Relaxed structures from a DFT study of these cases:
- (1,3-cyclohexadiene)(p-cymene)ruthenium adsorbed on amorphous SiO2 with 4.1 OH per nm²
- the reaction O-H* + Ru(cymene)(chd) → O-Ru(cymene)(chd·H)* (Ru(cymene)(chd) = (1,3-cyclohexadiene)(p-cymene)ruthenium) on amorphous SiO2 with 4.1 OH per nm²
- the reaction O-H* + Ru(cymene)(chd) → O-Ru(chd)(cymene·H)* (Ru(cymene)(chd) = (1,3-cyclohexadiene)(p-cymene)ruthenium) on amorphous SiO2 with 4.1 OH per nm²
- the reaction Ru(cymene)(chd) → Ru(cymene)* + chd (with further changes of bonds; Ru(cymene)(chd) = (1,3-cyclohexadiene)(p-cymene)ruthenium) on amorphous SiO2 with 4.1 OH per nm²

They can include metastable forms and reference structures, such as a clean host or a free molecule. Learned potentials proposed many of the starting structures, and made any amorphous part.

A slab (C16H34O60RuSi29), relaxed in r2SCAN+rVV10 with the first 34 atoms held:
140
Lattice="12.0481 0 0 -0.1842 12.0409 0 0 0 32.5" pbc="T T F"
H 6.495 8.504 6
H 1.397 2.37 6.221
H 5.891 4.253 6.189
H 11.44 11.547 6.236
O 0.269 11.59 6.618
O 0.771 2.226 6.933
O 8.161 3.645 7.092
H 10.634 4.226 7.212
Si 6.606 3.958 7.436
Si 6.571 8.685 7.449
Si 0.771 0.764 7.654
O 7.192 10.182 7.744
H 2.94 4.14 7.884
Si 9.444 3.98 8.027
O 5.941 2.668 8.148
O 7.549 7.546 8.092
O 5.076 8.57 8.086
O 2.237 0.405 8.21
O 6.488 5.182 8.481
O 9.145 0.083 8.704
O 11.695 0.874 8.784
O 9.067 5.368 8.81
O 3.884 10.753 8.875
O 9.703 2.679 8.951
Si 7.654 6.183 8.968
Si 7.948 10.878 9
Si 3.326 0.06 9.346
Si 10.2 1.178 9.301
Si 4.285 9.267 9.312
O 8.806 9.659 9.647
O 2.968 8.441 9.835
O 6.863 11.426 10.101
O 5.329 9.28 10.562
O 2.308 11.819 10.685
Si 3.02 4.289 9.327
O 3.02 5.886 9.45
O 4.471 1.163 9.66
Si 5.368 2.512 9.67
O 4.388 3.745 9.99
O 1.812 3.579 10.146
O 7.314 6.418 10.534
Si 2.853 7.015 10.56
O 6.531 2.612 10.808
O 10.349 1.096 10.903
O 1.399 6.783 11.246
Si 9.194 9.468 11.216
O 11.728 3.277 11.539
O 10.679 9.989 11.512
O 4.131 7.023 11.572
Si 1.295 3.305 11.658
O 8.996 7.954 11.71
Si 7.106 11.489 11.705
O 9.037 3.18 11.775
Si 10.449 2.367 11.914
Si 4.959 8.395 11.906
Si 7.606 2.432 12.014
Si 7.651 7.077 11.964
Si 2.005 0.273 12.143
O 7.964 0.858 12.052
O 8.171 10.354 12.101
O 1.938 1.909 12.222
O 0.331 11.773 12.385
O 6.402 7.99 12.492
O 1.696 4.575 12.622
Si 1.168 6.123 12.712
O 5.859 11.32 12.723
O 3.962 9.25 12.842
Si 11.404 10.578 12.83
O 7.934 6.041 13.163
O 11.712 6.14 13.317
O 2.76 11.615 13.275
O 10.726 1.843 13.407
O 0.196 9.322 13.41
O 7.116 2.765 13.519
O 1.956 7.179 13.679
O 10.329 11.242 13.87
Si 3.369 10.264 13.953
Si 1.163 8.44 14.369
Si 5.959 11.275 14.373
Si 10.307 0.714 14.488
H 8.036 10.438 14.528
Si 8.265 6.451 14.716
O 9.732 7.161 14.72
Si 11.215 6.552 14.833
O 8.764 1.015 14.853
Si 7.368 1.876 14.883
O 2.288 9.476 14.884
O 7.145 10.268 14.857
O 4.58 10.661 14.932
O 6.234 0.724 14.95
H 1.391 2.168 15.09
H 4.091 6.107 15.107
H 7.08 8.345 15.121
H 1.699 4.623 15.164
O 7.162 7.411 15.369
O 0.174 7.701 15.431
O 8.37 5.098 15.617
O 11.288 0.752 15.762
O 11.12 5.232 15.759
C 1.955 2.616 15.9
H 9.292 4.9 15.867
C 2.12 4.012 15.951
H 4.315 7.587 16.049
H 7.51 3.72 16.075
C 4.202 6.503 16.119
O 7.223 2.791 16.182
H 1.494 0.001 16.274
H 11.468 1.557 16.27
H 11.779 4.881 16.403
H 5.127 6.104 16.541
H 3.058 11.877 16.526
H 2.098 6.553 16.555
C 2.329 0.301 16.905
C 2.49 1.788 16.928
C 2.832 4.641 17.015
C 3.007 6.139 17.005
H 9.98 2.924 17.162
Ru 1.229 3.362 17.899
H 9.882 5.142 17.919
H 1.972 11.951 17.91
C 3.239 2.409 17.959
C 3.415 3.809 17.999
C 10.212 3.008 18.23
H 11.456 1.184 18.347
H 3.14 7.839 18.32
C 3.161 6.751 18.393
C 11.495 2.255 18.536
C 10.372 4.475 18.627
H 9.363 2.545 18.748
H 0.052 5.871 18.716
H 3.65 1.794 18.751
H 3.957 4.252 18.825
C 11.854 4.811 18.768
H 4.116 6.477 18.846
H 2.359 6.435 19.062
C 0.265 2.642 19.647
H 9.887 4.654 19.594
C 0.508 4.042 19.754
H 0.781 1.927 20.28
H 1.202 4.448 20.482

A slab (C16H34O60RuSi29), relaxed in r2SCAN+rVV10 with the first 34 atoms held:
140
Lattice="12.0481 0 0 -0.1842 12.0409 0 0 0 32.5" pbc="T T F"
H 6.495 8.504 6
H 1.397 2.37 6.221
H 5.891 4.253 6.189
H 11.44 11.547 6.236
O 0.269 11.59 6.618
O 0.771 2.226 6.933
O 8.161 3.645 7.092
H 10.634 4.226 7.212
Si 6.606 3.958 7.436
Si 6.571 8.685 7.449
Si 0.771 0.764 7.654
O 7.192 10.182 7.744
H 2.94 4.14 7.884
Si 9.444 3.98 8.027
O 5.941 2.668 8.148
O 7.549 7.546 8.092
O 5.076 8.57 8.086
O 2.237 0.405 8.21
O 6.488 5.182 8.481
O 9.145 0.083 8.704
O 11.695 0.874 8.784
O 9.067 5.368 8.81
O 3.884 10.753 8.875
O 9.703 2.679 8.951
Si 7.654 6.183 8.968
Si 7.948 10.878 9
Si 3.326 0.06 9.346
Si 10.2 1.178 9.301
Si 4.285 9.267 9.312
O 8.806 9.659 9.647
O 2.968 8.441 9.835
O 6.863 11.426 10.101
O 5.329 9.28 10.562
O 2.308 11.819 10.685
Si 3.023 4.29 9.324
O 3.038 5.888 9.438
O 4.473 1.161 9.66
Si 5.369 2.511 9.67
O 4.384 3.74 9.994
O 1.805 3.588 10.135
O 7.326 6.414 10.539
Si 2.856 7.012 10.55
O 6.533 2.617 10.805
O 10.352 1.099 10.905
O 1.396 6.764 11.217
Si 9.194 9.472 11.216
O 11.727 3.28 11.543
O 10.678 9.998 11.508
Si 1.294 3.308 11.647
O 4.131 7.022 11.567
O 9.001 7.957 11.716
Si 7.103 11.489 11.707
O 9.039 3.179 11.786
Si 10.451 2.366 11.922
Si 4.962 8.392 11.905
O 7.961 0.859 12.046
Si 7.604 2.433 12.015
Si 7.661 7.074 11.97
Si 2.006 0.274 12.142
O 8.167 10.352 12.1
O 1.938 1.912 12.208
O 0.336 11.771 12.401
O 6.403 7.978 12.493
O 1.705 4.576 12.611
Si 1.179 6.126 12.694
O 5.859 11.322 12.728
O 3.974 9.247 12.848
Si 11.393 10.584 12.834
O 7.957 6.047 13.177
O 11.728 6.125 13.317
O 2.774 11.617 13.258
O 10.734 1.846 13.418
O 0.163 9.321 13.429
O 7.104 2.77 13.515
O 1.961 7.215 13.628
H 4.293 4.328 13.875
Si 3.374 10.27 13.948
O 10.307 11.247 13.86
H 4.611 6.04 14.207
Si 1.163 8.447 14.36
Si 5.952 11.281 14.38
Si 10.291 0.715 14.49
H 8.032 10.457 14.553
H 1.809 3.088 14.651
C 4.478 5.058 14.666
Si 8.279 6.438 14.736
O 8.741 1.009 14.826
Si 11.248 6.532 14.837
O 9.759 7.124 14.77
O 6.215 0.733 14.95
Si 7.352 1.877 14.879
O 2.28 9.492 14.869
O 7.137 10.275 14.866
O 4.574 10.666 14.938
H 2.411 5.337 15.148
H 7.079 8.325 15.146
H 5.412 4.784 15.164
O 7.169 7.391 15.389
O 0.214 7.673 15.43
H 1.552 0.747 15.48
C 2.307 2.78 15.563
O 8.378 5.079 15.631
C 3.333 5.089 15.684
O 11.221 0.733 15.799
O 11.177 5.212 15.782
H 9.285 4.887 15.921
C 2.18 1.445 16.017
H 7.522 3.712 16.083
H 11.952 4.715 16.093
H 11.631 1.526 16.178
O 7.224 2.786 16.184
H 3.574 7.155 16.249
C 3.129 3.709 16.252
C 3.565 6.174 16.729
C 2.831 1.006 17.198
H 4.534 6.055 17.22
H 3.261 11.003 17.253
C 3.744 3.274 17.445
H 1.515 11.235 17.378
H 10.735 3.083 17.506
H 2.783 6.166 17.491
Ru 1.59 2.818 17.7
C 2.482 11.64 17.68
C 3.612 1.938 17.914
H 4.317 3.976 18.035
C 11.563 3.05 18.21
H 0.01 5.202 18.185
H 11.671 0.916 18.413
C 0.233 4.223 18.593
H 4.094 1.641 18.837
C 0.011 1.849 18.815
H 2.558 11.588 18.766
C 1.304 3.968 19.504
H 1.997 4.792 19.664
C 0.327 1.811 20.296
H 0.914 0.914 20.509
C 1.097 3.07 20.706
H 11.445 1.711 20.87
H 2.071 2.808 21.127
H 0.563 3.621 21.491

A slab (C16H34O60RuSi29), relaxed in r2SCAN+rVV10 with the first 34 atoms held:
140
Lattice="12.0481 0 0 -0.1842 12.0409 0 0 0 32.5" pbc="T T F"
H 6.495 8.504 6
H 1.397 2.37 6.221
H 5.891 4.253 6.189
H 11.44 11.547 6.236
O 0.269 11.59 6.618
O 0.771 2.226 6.933
O 8.161 3.645 7.092
H 10.634 4.226 7.212
Si 6.606 3.958 7.436
Si 6.571 8.685 7.449
Si 0.771 0.764 7.654
O 7.192 10.182 7.744
H 2.94 4.14 7.884
Si 9.444 3.98 8.027
O 5.941 2.668 8.148
O 7.549 7.546 8.092
O 5.076 8.57 8.086
O 2.237 0.405 8.21
O 6.488 5.182 8.481
O 9.145 0.083 8.704
O 11.695 0.874 8.784
O 9.067 5.368 8.81
O 3.884 10.753 8.875
O 9.703 2.679 8.951
Si 7.654 6.183 8.968
Si 7.948 10.878 9
Si 3.326 0.06 9.346
Si 10.2 1.178 9.301
Si 4.285 9.267 9.312
O 8.806 9.659 9.647
O 2.968 8.441 9.835
O 6.863 11.426 10.101
O 5.329 9.28 10.562
O 2.308 11.819 10.685
Si 3.004 4.295 9.333
O 2.985 5.89 9.476
O 4.472 1.166 9.664
Si 5.364 2.52 9.67
O 4.377 3.749 9.986
O 1.796 3.589 10.155
O 7.318 6.42 10.534
Si 2.842 7.025 10.585
O 6.534 2.643 10.804
O 10.362 1.095 10.902
Si 9.202 9.471 11.212
O 1.407 6.809 11.316
O 10.695 9.987 11.48
O 11.737 3.268 11.591
O 4.135 7.03 11.579
Si 1.306 3.313 11.677
O 9.002 7.958 11.709
Si 7.118 11.491 11.704
O 9.06 3.172 11.806
Si 10.465 2.341 11.941
Si 4.962 8.401 11.91
O 7.974 0.867 12
Si 7.615 2.437 12.001
Si 7.654 7.085 11.961
Si 2.018 0.29 12.137
O 8.193 10.367 12.104
O 1.968 1.92 12.214
O 0.343 11.791 12.365
O 6.411 8.007 12.486
O 1.707 4.581 12.642
O 5.885 11.337 12.743
Si 1.187 6.123 12.777
O 3.97 9.259 12.849
Si 11.456 10.557 12.783
O 7.925 6.051 13.166
O 0.293 9.305 13.298
O 2.773 11.625 13.262
O 10.743 1.778 13.425
O 11.727 6.138 13.399
O 7.12 2.735 13.513
O 1.98 7.164 13.757
O 10.417 11.175 13.882
Si 3.378 10.283 13.951
Si 1.187 8.464 14.361
Si 5.965 11.283 14.393
Si 10.298 0.636 14.484
H 3.906 1.538 14.636
H 8.03 10.445 14.623
O 8.723 0.849 14.731
Si 8.222 6.488 14.718
O 9.675 7.246 14.71
H 0.761 3.582 14.81
Si 7.417 1.827 14.853
Si 11.166 6.668 14.854
O 2.288 9.517 14.89
O 7.125 10.254 14.892
O 4.579 10.679 14.936
O 6.236 0.729 14.99
H 1.504 1.159 15.1
H 7.012 8.358 15.129
C 3.363 2.16 15.334
O 7.084 7.417 15.353
O 0.126 7.83 15.414
C 1.968 1.997 15.629
O 8.359 5.146 15.63
C 1.077 3.213 15.797
O 11.003 0.806 15.921
O 11.024 5.451 15.923
H 11.96 0.786 16.023
H 7.667 3.699 16.009
H 9.272 5.017 15.95
H 1.99 5.197 15.98
C 4.02 3.127 16.141
H 5.094 3.262 16.111
H 11.773 4.867 16.088
O 7.455 2.75 16.153
H 0.164 2.912 16.32
C 1.82 4.299 16.597
C 3.154 3.771 17.082
H 2.823 10.664 17.095
Ru 3.164 1.632 17.387
H 0.409 10.961 17.377
H 5.12 11.568 17.392
H 1.235 4.623 17.464
H 3.634 4.389 17.838
C 2.996 11.472 17.795
C 4.301 11.992 17.96
H 6.697 1.28 18.126
C 0.524 11.46 18.341
H 11.986 0.185 18.431
C 1.899 12.031 18.5
H 5.782 3.563 18.574
C 4.749 1.011 18.867
C 6.168 1.484 19.063
H 0.34 10.709 19.116
C 6.292 2.977 19.34
H 7.344 3.266 19.34
C 2.319 1.085 19.364
C 3.642 1.59 19.531
H 1.492 1.547 19.887
H 6.607 11.635 19.956
C 6.829 0.662 20.176
H 3.79 2.461 20.156
H 7.875 0.952 20.296
H 5.879 3.244 20.316
H 6.319 0.827 21.129

A slab (C16H34O60RuSi29), relaxed in r2SCAN+rVV10 with the first 34 atoms held:
140
Lattice="12.0481 0 0 -0.1842 12.0409 0 0 0 32.5" pbc="T T F"
H 6.495 8.504 6
H 1.397 2.37 6.221
H 5.891 4.253 6.189
H 11.44 11.547 6.236
O 0.269 11.59 6.618
O 0.771 2.226 6.933
O 8.161 3.645 7.092
H 10.634 4.226 7.212
Si 6.606 3.958 7.436
Si 6.571 8.685 7.449
Si 0.771 0.764 7.654
O 7.192 10.182 7.744
H 2.94 4.14 7.884
Si 9.444 3.98 8.027
O 5.941 2.668 8.148
O 7.549 7.546 8.092
O 5.076 8.57 8.086
O 2.237 0.405 8.21
O 6.488 5.182 8.481
O 9.145 0.083 8.704
O 11.695 0.874 8.784
O 9.067 5.368 8.81
O 3.884 10.753 8.875
O 9.703 2.679 8.951
Si 7.654 6.183 8.968
Si 7.948 10.878 9
Si 3.326 0.06 9.346
Si 10.2 1.178 9.301
Si 4.285 9.267 9.312
O 8.806 9.659 9.647
O 2.968 8.441 9.835
O 6.863 11.426 10.101
O 5.329 9.28 10.562
O 2.308 11.819 10.685
Si 3.01 4.299 9.334
O 3.001 5.894 9.476
O 4.471 1.167 9.664
Si 5.367 2.519 9.674
O 4.382 3.75 9.988
O 1.805 3.6 10.169
O 7.309 6.419 10.532
Si 2.846 7.026 10.587
O 6.521 2.641 10.827
O 10.353 1.085 10.9
Si 9.208 9.465 11.208
O 1.41 6.797 11.309
O 10.709 9.96 11.458
O 11.727 3.26 11.561
O 4.131 7.039 11.591
Si 1.291 3.312 11.68
O 8.999 7.951 11.703
Si 7.123 11.485 11.705
O 9.054 3.175 11.784
Si 10.454 2.34 11.926
Si 4.961 8.412 11.915
O 7.974 0.863 12.003
Si 7.619 2.431 12.011
Si 7.648 7.087 11.957
Si 2.014 0.291 12.137
O 8.206 10.366 12.1
O 1.963 1.925 12.23
O 0.335 11.793 12.326
O 6.41 8.013 12.486
O 1.659 4.573 12.667
O 5.891 11.328 12.747
Si 1.156 6.127 12.771
Si 11.482 10.537 12.751
O 3.977 9.272 12.861
O 7.905 6.051 13.164
O 0.346 9.3 13.247
O 2.757 11.634 13.275
O 10.731 1.78 13.407
O 11.686 6.181 13.356
O 7.177 2.72 13.545
H 3.909 4.772 13.774
H 5.659 4.947 13.812
O 1.965 7.143 13.766
O 10.445 11.134 13.855
Si 3.371 10.291 13.964
Si 10.36 0.595 14.448
C 4.746 5.077 14.401
Si 1.187 8.464 14.355
Si 5.97 11.278 14.398
H 4.645 6.137 14.634
O 8.783 0.768 14.729
Si 8.193 6.508 14.715
O 9.637 7.275 14.682
H 8.024 10.438 14.666
H 3.832 2.533 14.764
Si 11.126 6.689 14.823
Si 7.506 1.785 14.865
O 2.296 9.499 14.895
O 7.111 10.223 14.89
O 4.567 10.716 14.946
O 6.296 0.718 14.993
H 6.999 8.389 15.122
O 7.048 7.442 15.338
O 0.09 7.85 15.382
C 4.813 4.246 15.644
O 8.313 5.183 15.648
C 4.311 2.922 15.657
H 1.128 3.357 15.665
O 11.279 0.683 15.768
H 9.233 5.03 15.939
O 10.981 5.444 15.854
H 1.733 5.81 15.98
H 7.682 3.646 16.054
O 7.704 2.676 16.171
H 11.784 5.039 16.234
H 11.257 1.466 16.324
C 1.279 3.724 16.682
H 4.018 1.082 16.768
C 4.401 2.093 16.813
C 1.65 5.121 16.815
C 5.33 4.765 16.861
H 5.667 5.794 16.899
Ru 3.314 3.963 17.299
H 11.419 3.17 17.594
H 0.651 1.951 17.672
C 0.456 3.025 17.749
C 4.959 2.594 18.002
C 5.396 3.95 18.019
C 2.101 5.486 18.121
H 6.531 0.37 18.326
H 2.505 6.471 18.325
H 3.854 11.981 18.657
H 5.766 4.371 18.947
C 2.096 4.395 19.048
H 7.293 1.776 19.067
C 0.86 3.519 19.145
C 6.486 1.051 19.181
C 5.118 1.739 19.235
C 4 0.72 19.421
H 3.021 1.2 19.37
H 0.04 4.084 19.607
H 1.057 2.672 19.806
H 2.606 4.569 19.992
H 6.661 0.471 20.089
H 5.107 2.419 20.094
H 4.098 0.228 20.39

A slab (C16H34O60RuSi29), relaxed in r2SCAN+rVV10 with the first 34 atoms held:
140
Lattice="12.0481 0 0 -0.1842 12.0409 0 0 0 32.5" pbc="T T F"
H 6.495 8.504 6
H 1.397 2.37 6.221
H 5.891 4.253 6.189
H 11.44 11.547 6.236
O 0.269 11.59 6.618
O 0.771 2.226 6.933
O 8.161 3.645 7.092
H 10.634 4.226 7.212
Si 6.606 3.958 7.436
Si 6.571 8.685 7.449
Si 0.771 0.764 7.654
O 7.192 10.182 7.744
H 2.94 4.14 7.884
Si 9.444 3.98 8.027
O 5.941 2.668 8.148
O 7.549 7.546 8.092
O 5.076 8.57 8.086
O 2.237 0.405 8.21
O 6.488 5.182 8.481
O 9.145 0.083 8.704
O 11.695 0.874 8.784
O 9.067 5.368 8.81
O 3.884 10.753 8.875
O 9.703 2.679 8.951
Si 7.654 6.183 8.968
Si 7.948 10.878 9
Si 3.326 0.06 9.346
Si 10.2 1.178 9.301
Si 4.285 9.267 9.312
O 8.806 9.659 9.647
O 2.968 8.441 9.835
O 6.863 11.426 10.101
O 5.329 9.28 10.562
O 2.308 11.819 10.685
Si 3.012 4.296 9.332
O 3.006 5.892 9.465
O 4.473 1.165 9.663
Si 5.366 2.518 9.671
O 4.383 3.749 9.987
O 1.806 3.594 10.162
O 7.318 6.417 10.535
Si 2.847 7.022 10.577
O 6.531 2.637 10.811
O 10.362 1.097 10.901
Si 9.2 9.467 11.212
O 1.408 6.789 11.292
O 10.695 9.976 11.476
O 11.737 3.275 11.572
O 4.133 7.032 11.581
Si 1.306 3.313 11.68
O 8.999 7.956 11.712
Si 7.119 11.494 11.702
O 9.057 3.181 11.789
Si 10.464 2.355 11.925
Si 4.961 8.403 11.911
O 7.983 0.867 11.999
Si 7.62 2.436 12.001
Si 7.651 7.082 11.964
Si 2.013 0.287 12.139
O 8.192 10.365 12.104
O 1.958 1.917 12.222
O 0.334 11.787 12.349
O 6.41 8.007 12.487
O 1.698 4.575 12.653
O 5.883 11.349 12.738
Si 1.182 6.12 12.76
Si 11.46 10.549 12.776
O 3.979 9.264 12.857
O 7.92 6.052 13.173
O 0.292 9.303 13.303
O 2.759 11.619 13.267
O 10.739 1.798 13.412
O 11.715 6.148 13.363
O 7.148 2.728 13.524
O 1.978 7.171 13.727
O 10.411 11.163 13.871
Si 3.37 10.281 13.959
Si 10.325 0.636 14.449
Si 1.187 8.455 14.36
Si 5.962 11.287 14.387
H 8.006 10.394 14.515
O 8.75 0.816 14.729
Si 8.214 6.495 14.726
O 9.674 7.24 14.718
Si 11.163 6.644 14.832
Si 7.454 1.81 14.857
O 2.29 9.502 14.895
O 7.12 10.244 14.867
O 4.57 10.704 14.937
O 6.262 0.726 14.997
H 3.889 1.414 14.999
H 6.995 8.366 15.115
H 0.711 3.3 15.176
H 5.123 3.65 15.216
H 1.823 5.344 15.435
O 7.079 7.43 15.357
O 0.125 7.801 15.403
C 3.446 2.259 15.507
C 4.135 3.496 15.635
O 8.334 5.164 15.655
O 11.219 0.883 15.773
H 11.719 4.731 15.922
H 9.259 5.006 15.929
O 11.016 5.39 15.858
H 7.683 3.686 16.013
C 1.24 3.356 16.145
C 2.215 2.199 16.235
O 7.559 2.723 16.159
H 1.742 1.222 16.301
C 1.987 4.691 16.305
H 11.164 0.255 16.494
C 3.471 4.451 16.472
H 4.047 5.337 16.734
H 0.483 3.226 16.926
H 1.611 5.244 17.171
H 4.566 11.088 17.446
Ru 3.848 2.638 17.568
H 6.301 0.939 17.821
H 2.903 11.155 18.027
C 3.942 11.353 18.297
C 5.52 1.441 18.379
H 6.627 3.292 18.529
C 4.32 0.745 18.688
C 5.711 2.779 18.797
H 3.043 5.676 19.016
H 5.551 5.368 19.056
H 4.2 10.688 19.127
C 3.298 1.462 19.357
C 4.675 3.494 19.443
H 2.346 0.972 19.534
C 3.455 2.816 19.738
C 4.913 4.935 19.835
C 3.641 5.771 19.923
H 3.894 6.822 20.064
H 2.64 3.335 20.222
H 3.025 5.47 20.774
H 6.623 4.431 21.091
C 5.682 4.979 21.159
H 5.904 6.01 21.442
H 5.088 4.528 21.958

A slab (H12O60Si29), relaxed in r2SCAN+rVV10 with the first 34 atoms held:
101
Lattice="12.0481 0 0 -0.1842 12.0409 0 0 0 32.5" pbc="T T F"
H 6.495 8.504 6
H 1.397 2.37 6.221
H 5.891 4.253 6.189
H 11.44 11.547 6.236
O 0.269 11.59 6.618
O 0.771 2.226 6.933
O 8.161 3.645 7.092
H 10.634 4.226 7.212
Si 6.606 3.958 7.436
Si 6.571 8.685 7.449
Si 0.771 0.764 7.654
O 7.192 10.182 7.744
H 2.94 4.14 7.884
Si 9.444 3.98 8.027
O 5.941 2.668 8.148
O 7.549 7.546 8.092
O 5.076 8.57 8.086
O 2.237 0.405 8.21
O 6.488 5.182 8.481
O 9.145 0.083 8.704
O 11.695 0.874 8.784
O 9.067 5.368 8.81
O 3.884 10.753 8.875
O 9.703 2.679 8.951
Si 7.654 6.183 8.968
Si 7.948 10.878 9
Si 3.326 0.06 9.346
Si 10.2 1.178 9.301
Si 4.285 9.267 9.312
O 8.806 9.659 9.647
O 2.968 8.441 9.835
O 6.863 11.426 10.101
O 5.329 9.28 10.562
O 2.308 11.819 10.685
Si 3.013 4.295 9.331
O 3.008 5.891 9.462
O 4.471 1.164 9.661
Si 5.366 2.515 9.669
O 4.383 3.747 9.988
O 1.805 3.595 10.16
O 7.32 6.419 10.536
Si 2.851 7.021 10.574
O 6.53 2.625 10.808
O 10.35 1.091 10.902
Si 9.201 9.471 11.213
O 1.41 6.789 11.287
O 10.692 9.984 11.491
O 11.729 3.27 11.56
O 4.135 7.029 11.578
Si 1.296 3.309 11.674
O 8.999 7.959 11.714
Si 7.111 11.49 11.704
O 9.046 3.176 11.781
Si 10.452 2.353 11.922
Si 4.96 8.403 11.911
O 7.962 0.863 12.039
Si 7.609 2.436 12.009
Si 7.653 7.084 11.964
Si 2.015 0.282 12.143
O 8.189 10.365 12.101
O 1.951 1.915 12.22
O 0.342 11.777 12.371
O 6.407 8.001 12.49
O 1.686 4.571 12.653
O 5.87 11.317 12.727
Si 1.179 6.122 12.752
O 3.966 9.259 12.847
Si 11.436 10.563 12.801
O 7.933 6.05 13.17
O 2.774 11.628 13.268
O 10.722 1.806 13.409
O 11.714 6.153 13.356
O 0.241 9.304 13.351
O 7.128 2.764 13.519
O 1.97 7.167 13.727
O 10.371 11.205 13.865
Si 3.378 10.282 13.956
Si 1.185 8.459 14.367
Si 5.961 11.277 14.379
Si 10.3 0.665 14.474
H 8.026 10.411 14.503
Si 8.24 6.469 14.723
O 9.706 7.192 14.735
O 8.751 0.951 14.817
Si 11.202 6.632 14.841
O 6.232 0.731 14.947
Si 7.385 1.856 14.87
O 2.292 9.504 14.884
O 7.142 10.264 14.861
O 4.582 10.675 14.939
H 7.034 8.346 15.138
O 7.118 7.409 15.37
O 0.161 7.774 15.432
O 8.364 5.117 15.625
O 11.228 0.733 15.796
O 11.145 5.358 15.867
H 9.254 4.972 15.98
H 7.54 3.709 16.054
O 7.321 2.765 16.18
H 11.928 5.149 16.38
H 11.013 1.383 16.467

A slab (C16H34O60RuSi29), relaxed in r2SCAN+rVV10 with the first 34 atoms held:
140
Lattice="12.0481 0 0 -0.1842 12.0409 0 0 0 32.5" pbc="T T F"
H 6.495 8.504 6
H 1.397 2.37 6.221
H 5.891 4.253 6.189
H 11.44 11.547 6.236
O 0.269 11.59 6.618
O 0.771 2.226 6.933
O 8.161 3.645 7.092
H 10.634 4.226 7.212
Si 6.606 3.958 7.436
Si 6.571 8.685 7.449
Si 0.771 0.764 7.654
O 7.192 10.182 7.744
H 2.94 4.14 7.884
Si 9.444 3.98 8.027
O 5.941 2.668 8.148
O 7.549 7.546 8.092
O 5.076 8.57 8.086
O 2.237 0.405 8.21
O 6.488 5.182 8.481
O 9.145 0.083 8.704
O 11.695 0.874 8.784
O 9.067 5.368 8.81
O 3.884 10.753 8.875
O 9.703 2.679 8.951
Si 7.654 6.183 8.968
Si 7.948 10.878 9
Si 3.326 0.06 9.346
Si 10.2 1.178 9.301
Si 4.285 9.267 9.312
O 8.806 9.659 9.647
O 2.968 8.441 9.835
O 6.863 11.426 10.101
O 5.329 9.28 10.562
O 2.308 11.819 10.685
Si 3.024 4.288 9.323
O 3.029 5.884 9.444
O 4.47 1.162 9.66
Si 5.367 2.511 9.667
O 4.388 3.743 9.993
O 1.812 3.561 10.124
O 7.325 6.421 10.534
Si 2.844 7.012 10.553
O 6.536 2.609 10.794
O 10.357 1.111 10.904
O 1.379 6.758 11.211
Si 9.192 9.482 11.22
O 11.737 3.296 11.538
O 10.664 10.028 11.537
Si 1.306 3.307 11.643
O 4.122 7.022 11.569
O 9.008 7.966 11.707
Si 7.1 11.494 11.707
O 9.033 3.19 11.767
Si 10.451 2.389 11.906
Si 4.967 8.384 11.905
O 7.969 0.86 12.046
Si 7.606 2.434 12.002
Si 7.676 7.075 11.964
Si 2.004 0.27 12.144
O 8.156 10.351 12.106
O 1.935 1.908 12.222
O 0.339 11.764 12.417
O 6.406 7.961 12.497
O 1.754 4.576 12.587
Si 1.175 6.114 12.692
O 5.855 11.333 12.729
O 3.991 9.248 12.855
Si 11.384 10.595 12.87
O 8.013 6.035 13.141
O 2.775 11.617 13.263
O 10.717 1.871 13.402
O 11.769 6.05 13.377
O 7.084 2.769 13.495
O 0.122 9.32 13.476
O 1.963 7.234 13.595
Si 3.368 10.261 13.949
O 10.322 11.285 13.911
Si 1.141 8.43 14.371
Si 5.945 11.278 14.379
Si 10.283 0.765 14.495
H 8.008 10.411 14.51
H 1.963 3.23 14.681
Si 8.401 6.341 14.702
O 9.853 7.057 14.792
O 8.737 1.063 14.853
Si 7.327 1.897 14.87
O 2.269 9.484 14.862
O 7.124 10.27 14.87
O 4.562 10.675 14.944
O 6.21 0.732 14.952
H 2.434 5.642 15.036
Si 11.331 6.386 14.952
H 7.106 8.138 15.175
O 7.259 7.219 15.43
O 8.563 4.923 15.484
O 0.268 7.621 15.467
H 1.772 0.942 15.574
C 2.184 3.585 15.678
O 11.241 0.881 15.793
H 9.501 4.796 15.764
C 2.445 4.974 15.885
O 11.322 5.1 15.885
H 11.419 1.763 16.143
H 7.563 3.704 16.052
O 7.136 2.827 16.156
H 3.116 7.414 16.303
H 3.273 0.82 16.5
C 2.245 1.197 16.52
C 2.283 2.673 16.735
H 9.804 3.28 16.78
H 5.293 6.426 17.003
C 2.742 5.52 17.135
H 1.714 0.68 17.321
Ru 0.737 4.326 17.3
C 3.19 6.949 17.29
H 10.142 6.211 17.535
C 4.665 6.972 17.706
H 5.026 8.002 17.744
C 9.889 3.24 17.867
H 1.285 7.757 17.943
C 2.429 3.226 18.035
H 8.31 4.708 18.106
H 9.313 2.355 18.156
C 2.608 4.628 18.241
C 11.327 3.045 18.289
C 2.328 7.754 18.259
H 2.684 8.786 18.296
H 11.658 2.013 18.395
C 9.285 4.476 18.537
C 10.194 5.709 18.501
H 4.792 6.532 18.699
H 2.4 2.562 18.893
C 11.616 5.349 18.872
C 11.918 3.995 19.175
H 9.833 6.437 19.236
H 2.722 4.999 19.254
H 2.387 7.349 19.273
H 0.133 6.111 19.399
H 9.118 4.219 19.588
H 0.603 3.715 19.924
